Relaxed structures from a DFT study of these cases:
- interstitial H in TiSi (Pnma)
- a neutral Si vacancy in TiSi (Pnma)
- H trapped at a vacancy of Si in TiSi (Pnma)
- a neutral Ti vacancy in TiSi (Pnma)
- H trapped at a vacancy of Ti in TiSi (Pnma)
- H migration by the interstitial mechanism in TiSi (Pnma)

They can include metastable forms, forms that only their symmetry keeps from distorting, and reference structures, such as a clean host or a free molecule. Many lattices were held, and may come from another functional. Learned potentials proposed many of the starting structures, and made any amorphous part.

A supercell (1 H, 48 Si and 48 Ti atoms), relaxed in r2SCAN:
97
Lattice="6.511 0 9.9845 6.511 0 -9.9845 6.511 10.8964 0" pbc="T T T"
Si 12.73 9.987 -8.214
Ti 10.907 8.172 -8.127
Ti 8.62 2.723 -6.853
Ti 8.625 6.35 -6.852
Si 6.794 0.908 -6.773
Si 13.308 8.174 -6.767
Si 10.053 4.539 -5.715
Si 10.05 8.171 -5.715
Ti 5.362 2.724 -5.636
Ti 11.874 6.361 -5.63
Ti 11.873 9.989 -5.636
Ti 7.653 0.908 -4.371
Ti 7.654 4.541 -4.354
Ti 14.165 8.172 -4.354
Si 9.477 2.722 -4.272
Si 9.477 6.355 -4.269
Si 9.477 9.989 -4.27
Si 15.988 9.99 -4.272
Si 6.221 2.731 -3.231
Si 6.22 6.354 -3.218
Si 12.731 6.358 -3.218
Si 12.732 9.981 -3.231
Ti 4.405 0.908 -3.133
Ti 10.907 0.908 -3.137
Ti 10.907 4.541 -3.135
Ti 10.906 8.171 -3.137
Ti 8.62 2.73 -1.857
Ti 8.619 6.357 -1.857
Ti 15.131 6.355 -1.856
Ti 8.61 9.973 -1.865
Ti 15.131 9.982 -1.858
Si 6.829 0.908 -1.835
Si 6.792 4.536 -1.772
Si 13.3 4.545 -1.772
Si 6.789 8.168 -1.772
Si 13.303 8.177 -1.772
Si 3.478 0.908 -0.759
Si 10.052 0.908 -0.725
Si 3.547 4.534 -0.722
Si 10.053 4.543 -0.721
Si 10.057 8.178 -0.722
Si 16.564 8.17 -0.721
Ti 5.371 2.685 -0.632
Ti 11.875 2.724 -0.64
Ti 5.365 6.35 -0.637
Ti 11.875 6.362 -0.637
Ti 11.881 10.027 -0.632
Ti 18.385 9.989 -0.64
H 5.691 0.915 0.285
Ti 1.135 0.908 0.637
Ti 7.624 0.908 0.623
Ti 7.655 4.539 0.639
Ti 14.166 4.538 0.636
Ti 7.655 8.174 0.636
Ti 14.166 8.173 0.638
Si 2.967 2.72 0.721
Si 9.474 2.723 0.721
Si 9.479 6.359 0.722
Si 15.99 6.354 0.722
Si 9.477 9.992 0.721
Si 15.985 9.99 0.72
Ti 4.418 0.908 1.834
Si 12.73 2.725 1.77
Si 6.24 2.756 1.811
Si 6.223 6.358 1.773
Si 12.734 6.354 1.773
Si 12.751 9.956 1.81
Ti 10.906 0.908 1.858
Ti 4.4 4.54 1.859
Ti 10.907 4.54 1.858
Ti 10.911 8.172 1.859
Ti 8.623 2.726 3.135
Ti 8.625 6.362 3.133
Ti 8.621 9.99 3.131
Ti 15.134 9.986 3.135
Si 6.798 0.908 3.215
Si 13.308 4.538 3.218
Si 6.805 4.557 3.234
Si 13.316 8.156 3.234
Si 3.548 0.908 4.262
Si 10.052 0.908 4.269
Si 10.05 4.541 4.27
Si 10.053 8.173 4.269
Ti 5.367 2.728 4.355
Ti 11.874 6.351 4.355
Ti 11.877 9.985 4.355
Ti 7.65 0.908 5.629
Ti 7.654 4.541 5.637
Ti 14.165 8.171 5.637
Si 9.477 2.723 5.715
Si 9.477 6.357 5.715
Si 6.218 2.725 6.765
Ti 10.907 4.541 6.848
Ti 10.908 8.172 6.85
Si 12.729 9.987 6.765
Ti 8.61 2.739 8.12
Si 6.793 0.908 8.208

A supercell (1 H, 47 Si and 48 Ti atoms), relaxed in r2SCAN:
96
Lattice="6.511 0 9.9845 6.511 0 -9.9845 6.511 10.8964 0" pbc="T T T"
Si 12.746 9.998 -8.205
Ti 10.916 8.177 -8.127
Ti 8.666 2.638 -6.853
Ti 8.623 6.345 -6.849
Si 13.328 8.192 -6.764
Si 6.803 0.909 -6.742
Si 10.04 4.51 -5.705
Si 10.044 8.175 -5.718
Ti 5.358 2.724 -5.63
Ti 11.869 6.355 -5.637
Ti 11.869 9.99 -5.63
Si 9.533 2.622 -4.357
Si 16.044 10.092 -4.357
Ti 7.625 0.909 -4.344
Ti 7.678 4.508 -4.346
Si 9.48 6.35 -4.278
Ti 14.189 8.205 -4.346
Si 9.472 9.99 -4.274
Si 6.218 2.722 -3.217
Si 6.226 6.349 -3.225
Si 12.737 6.364 -3.225
Si 12.729 9.991 -3.217
Ti 4.393 0.909 -3.136
Ti 10.93 0.909 -3.108
Ti 10.902 4.531 -3.143
Ti 10.907 8.172 -3.139
Ti 8.632 2.727 -1.882
Ti 8.626 6.349 -1.862
Ti 15.137 6.364 -1.862
Ti 8.623 9.985 -1.862
Ti 15.143 9.987 -1.882
Si 6.801 0.909 -1.772
Si 6.798 4.538 -1.775
Si 13.309 4.546 -1.776
Si 6.798 8.168 -1.776
Si 13.309 8.176 -1.775
Si 3.541 0.909 -0.734
Si 10.045 0.909 -0.723
Si 3.544 4.546 -0.725
Si 10.054 4.539 -0.725
Si 10.055 8.168 -0.725
Si 16.564 8.175 -0.725
Ti 5.364 2.724 -0.64
Ti 11.88 2.723 -0.637
Ti 5.371 6.358 -0.638
Ti 11.882 6.355 -0.638
Ti 11.875 9.991 -0.639
Ti 18.391 9.991 -0.637
Ti 1.138 0.908 0.624
Ti 7.651 0.909 0.644
Ti 7.653 4.545 0.639
Ti 14.168 4.539 0.641
Ti 7.657 8.175 0.641
Ti 14.164 8.169 0.639
Si 2.971 2.728 0.707
Si 9.475 2.725 0.717
Si 9.483 6.356 0.722
Si 15.995 6.358 0.722
Si 9.482 9.985 0.707
Si 15.986 9.989 0.717
Ti 4.38 0.909 1.829
Si 6.219 2.725 1.774
Si 12.746 2.716 1.779
Si 6.228 6.363 1.78
Si 12.739 6.351 1.78
Si 12.73 9.989 1.774
Ti 10.905 0.909 1.855
Ti 4.402 4.535 1.862
Ti 10.916 4.537 1.857
Ti 10.913 8.179 1.862
Ti 8.61 2.715 3.129
Ti 8.623 6.369 3.136
Ti 15.121 9.999 3.129
Ti 8.666 10.076 3.131
H 3.182 0.906 3.248
Si 6.738 0.909 3.232
Si 6.8 4.543 3.221
Si 13.329 4.522 3.221
Si 13.311 8.17 3.221
Si 10.042 0.909 4.267
Si 10.044 4.539 4.267
Ti 11.869 6.359 4.348
Si 10.04 8.204 4.279
Ti 5.38 2.752 4.364
Ti 11.891 9.962 4.365
Ti 7.637 0.909 5.624
Ti 7.654 4.548 5.628
Ti 14.165 8.166 5.629
Si 9.472 2.724 5.71
Si 9.48 6.364 5.706
Si 6.226 2.73 6.77
Ti 10.907 4.542 6.845
Ti 10.902 8.183 6.842
Si 12.738 9.984 6.77
Ti 8.623 2.729 8.122
Si 6.799 0.909 8.205

A supercell (1 H, 47 Si and 48 Ti atoms), relaxed in r2SCAN:
96
Lattice="6.511 0 9.9845 6.511 0 -9.9845 6.511 10.8964 0" pbc="T T T"
Si 12.745 9.999 -8.2
Ti 10.914 8.177 -8.129
Ti 8.626 6.351 -6.851
Ti 8.687 2.693 -6.843
Si 13.313 8.179 -6.76
Si 6.856 0.907 -6.742
Si 10.043 4.536 -5.696
Si 10.049 8.178 -5.716
Ti 5.364 2.716 -5.634
Ti 11.869 6.355 -5.633
Ti 11.872 10 -5.632
Si 16.044 10.091 -4.375
Ti 7.635 0.905 -4.338
Si 9.503 2.649 -4.324
Ti 7.671 4.523 -4.346
Si 9.477 6.361 -4.271
Ti 14.19 8.2 -4.347
Si 9.475 9.992 -4.273
Si 6.221 2.723 -3.219
Si 6.224 6.356 -3.22
Si 12.736 6.363 -3.225
Si 12.732 9.99 -3.22
Ti 4.395 0.909 -3.135
Ti 10.914 0.906 -3.105
Ti 10.899 4.538 -3.138
Ti 10.909 8.175 -3.135
Ti 8.625 2.729 -1.867
Ti 8.625 6.353 -1.857
Ti 15.133 6.36 -1.863
Ti 8.622 9.99 -1.859
Ti 15.147 9.986 -1.887
Si 6.801 0.907 -1.775
Si 6.797 4.541 -1.774
Si 13.306 4.539 -1.782
Si 6.799 8.172 -1.772
Si 13.312 8.175 -1.777
Si 3.544 0.908 -0.729
Si 10.045 0.91 -0.719
Si 3.542 4.546 -0.729
Si 10.052 4.54 -0.721
Si 10.054 8.174 -0.72
Si 16.565 8.176 -0.727
Ti 5.364 2.724 -0.644
Ti 11.879 2.724 -0.637
Ti 5.369 6.36 -0.637
Ti 11.882 6.355 -0.641
Ti 11.88 9.987 -0.643
Ti 18.392 9.994 -0.634
Ti 1.156 0.905 0.638
Ti 7.653 0.906 0.638
Ti 7.655 4.548 0.642
Ti 14.168 4.541 0.639
Ti 7.66 8.181 0.648
Ti 14.165 8.173 0.637
Si 2.97 2.733 0.706
Si 9.477 2.725 0.723
Si 9.485 6.358 0.727
Si 15.99 6.361 0.717
Si 9.493 9.995 0.724
Si 15.989 9.99 0.717
Ti 4.412 0.932 1.83
Si 6.231 2.73 1.759
Si 12.756 2.715 1.784
Si 6.229 6.361 1.78
Si 12.737 6.353 1.777
Si 12.732 9.987 1.772
Ti 10.913 0.911 1.859
Ti 10.916 4.536 1.858
Ti 4.401 4.555 1.853
Ti 10.912 8.179 1.867
Ti 8.609 2.719 3.134
Ti 8.618 6.353 3.141
Ti 8.625 9.977 3.132
Ti 15.129 9.993 3.127
Si 6.76 0.899 3.22
Si 6.776 4.527 3.229
Si 13.326 4.529 3.222
Si 13.316 8.168 3.22
H 3.778 1.629 3.44
Si 10.045 0.908 4.266
Ti 5.284 2.674 4.308
Si 10.051 4.535 4.27
Si 10.048 8.188 4.283
Ti 11.874 6.354 4.351
Ti 11.9 9.953 4.364
Ti 7.635 0.904 5.621
Ti 7.657 4.545 5.629
Ti 14.164 8.174 5.63
Si 9.472 2.721 5.71
Si 9.481 6.358 5.71
Si 6.209 2.725 6.742
Ti 10.909 4.542 6.844
Ti 10.901 8.186 6.843
Si 12.733 9.987 6.773
Ti 8.622 2.725 8.121
Si 6.796 0.914 8.205

A supercell (1 H, 48 Si and 47 Ti atoms), relaxed in r2SCAN:
96
Lattice="6.511 0 9.9845 6.511 0 -9.9845 6.511 10.8964 0" pbc="T T T"
Si 12.825 10.053 -8.268
Ti 10.926 8.19 -8.121
Ti 8.616 6.341 -6.852
Ti 8.64 2.679 -6.848
Si 13.3 8.199 -6.791
Si 6.777 0.908 -6.747
Si 10.049 4.533 -5.719
Si 10.051 8.165 -5.719
Ti 5.36 2.727 -5.629
Ti 11.88 6.356 -5.634
Ti 11.871 9.985 -5.629
Ti 7.662 0.908 -4.351
Ti 7.649 4.539 -4.361
Ti 14.159 8.173 -4.361
Si 9.482 2.731 -4.255
Si 9.479 6.351 -4.271
Si 9.484 9.99 -4.277
Si 15.992 9.981 -4.255
Si 6.225 2.725 -3.218
Si 6.226 6.36 -3.219
Si 12.737 6.352 -3.219
Si 12.736 9.988 -3.218
Ti 4.402 0.908 -3.127
Ti 10.912 0.908 -3.12
Ti 10.92 4.533 -3.13
Ti 10.906 8.172 -3.133
Ti 8.62 2.727 -1.853
Ti 15.135 6.35 -1.856
Ti 8.624 6.362 -1.856
Ti 8.638 9.965 -1.886
Ti 15.13 9.985 -1.853
Si 6.802 0.908 -1.775
Si 6.795 4.542 -1.774
Si 13.311 4.534 -1.77
Si 6.801 8.178 -1.77
Si 13.306 8.171 -1.774
Si 3.497 0.908 -0.727
Si 10.046 0.908 -0.712
Ti 11.85 2.725 -0.657
Si 3.554 4.544 -0.709
Si 10.051 4.541 -0.719
Si 10.065 8.168 -0.709
Si 16.561 8.171 -0.719
Ti 18.361 9.987 -0.657
Ti 5.374 2.718 -0.64
Ti 11.882 6.345 -0.639
Ti 5.372 6.367 -0.639
Ti 11.885 9.994 -0.64
Ti 7.648 0.907 0.636
Ti 7.654 4.542 0.638
Ti 14.173 4.558 0.636
Ti 7.663 8.155 0.636
Ti 14.165 8.17 0.638
Si 2.899 2.713 0.668
Si 9.476 2.726 0.725
Si 9.493 6.348 0.729
Si 16.004 6.364 0.729
Si 9.41 10 0.668
Si 15.987 9.986 0.725
Si 12.825 2.659 1.717
Si 6.216 2.721 1.771
Ti 4.399 4.528 1.85
Si 6.219 6.357 1.777
Si 12.729 6.355 1.777
Ti 10.91 8.185 1.85
Si 12.727 9.991 1.772
Ti 4.359 0.908 1.88
Ti 10.903 0.908 1.862
Ti 10.926 4.522 1.863
H 2.463 0.908 2.193
Ti 8.623 2.721 3.136
Ti 8.615 6.371 3.132
Ti 8.64 10.034 3.137
Ti 15.134 9.991 3.136
Si 6.794 0.908 3.212
Si 6.799 4.541 3.212
Si 13.3 4.513 3.194
Si 13.309 8.171 3.212
Si 3.581 0.908 4.34
Si 10.059 0.908 4.267
Si 10.051 4.547 4.266
Si 10.048 8.179 4.266
Ti 5.367 2.729 4.35
Ti 11.88 6.356 4.35
Ti 11.878 9.983 4.35
Ti 7.652 0.908 5.621
Ti 7.655 4.536 5.63
Ti 14.166 8.176 5.63
Si 9.484 2.722 5.707
Si 9.479 6.361 5.713
Si 6.234 2.701 6.772
Si 12.745 10.011 6.772
Ti 10.906 4.54 6.851
Ti 10.92 8.179 6.855
Ti 8.638 2.747 8.099
Si 6.838 0.908 8.285

A supercell (1 H, 48 Si and 47 Ti atoms), relaxed in r2SCAN:
96
Lattice="6.511 0 9.9845 6.511 0 -9.9845 6.511 10.8964 0" pbc="T T T"
Si 12.84 9.995 -8.214
Ti 10.925 8.182 -8.113
Si 6.835 0.903 -6.776
Ti 8.63 2.74 -6.823
Ti 8.623 6.347 -6.847
Si 13.298 8.16 -6.762
Si 10.055 4.536 -5.705
Si 10.057 8.164 -5.709
Ti 5.37 2.714 -5.63
Ti 11.878 6.342 -5.623
Ti 11.88 9.986 -5.63
Ti 7.651 0.902 -4.351
Si 9.482 2.714 -4.264
Ti 7.653 4.535 -4.35
Si 9.481 6.35 -4.261
Ti 14.164 8.166 -4.349
Si 9.488 9.989 -4.276
Si 15.993 9.986 -4.264
Si 6.222 2.722 -3.215
Si 12.735 6.342 -3.209
Si 6.224 6.358 -3.208
Si 12.734 9.979 -3.215
Ti 4.407 0.902 -3.13
Ti 10.918 0.902 -3.132
Ti 10.915 4.526 -3.125
Ti 10.904 8.168 -3.12
Ti 8.61 2.742 -1.861
Ti 8.64 9.96 -1.879
Ti 15.121 9.96 -1.861
Si 6.801 0.902 -1.775
Si 6.79 4.54 -1.766
Si 13.305 4.52 -1.756
Ti 15.137 6.342 -1.846
Ti 8.626 6.358 -1.845
Si 6.794 8.181 -1.755
Si 13.302 8.16 -1.766
Si 9.972 0.902 -0.759
Si 3.501 0.902 -0.727
Si 3.545 4.523 -0.684
Si 10.064 4.524 -0.711
Si 10.057 8.177 -0.684
Si 16.576 8.177 -0.712
Ti 5.371 2.709 -0.636
Ti 11.864 2.651 -0.631
Ti 11.879 6.34 -0.633
Ti 5.367 6.36 -0.632
Ti 11.883 9.991 -0.636
Ti 18.375 10.051 -0.628
H 12.232 0.898 0.351
Ti 7.642 0.902 0.643
Ti 7.66 4.531 0.642
Ti 14.177 4.556 0.649
Ti 7.666 8.144 0.649
Ti 14.172 8.168 0.642
Si 2.867 2.666 0.708
Si 9.482 2.712 0.726
Si 9.497 6.339 0.732
Si 16.008 6.361 0.731
Si 9.378 10.034 0.708
Si 15.991 9.989 0.725
Ti 10.947 0.902 1.819
Si 6.216 2.72 1.773
Si 12.839 2.702 1.766
Si 6.218 6.343 1.781
Si 12.73 6.357 1.781
Si 12.728 9.98 1.773
Ti 4.403 0.901 1.853
Ti 4.394 4.524 1.86
Ti 10.925 4.519 1.871
Ti 10.906 8.177 1.86
Ti 8.624 2.716 3.137
Ti 8.622 6.353 3.138
Ti 15.135 9.984 3.137
Si 6.793 0.902 3.209
Si 6.798 4.53 3.222
Si 13.298 4.539 3.22
Si 13.31 8.17 3.222
Ti 8.63 9.959 3.162
Si 3.54 0.902 4.262
Si 10.07 0.902 4.253
Si 10.058 4.536 4.275
Si 10.055 8.164 4.28
Ti 5.365 2.715 4.354
Ti 11.879 6.357 4.361
Ti 11.877 9.985 4.354
Ti 7.652 0.902 5.609
Ti 7.657 4.527 5.641
Ti 14.168 8.173 5.641
Si 9.488 2.712 5.708
Si 9.481 6.35 5.724
Si 6.233 2.702 6.771
Si 12.743 9.998 6.771
Ti 10.903 4.532 6.865
Ti 10.915 8.174 6.859
Ti 8.64 2.74 8.106
Si 6.866 0.902 8.223
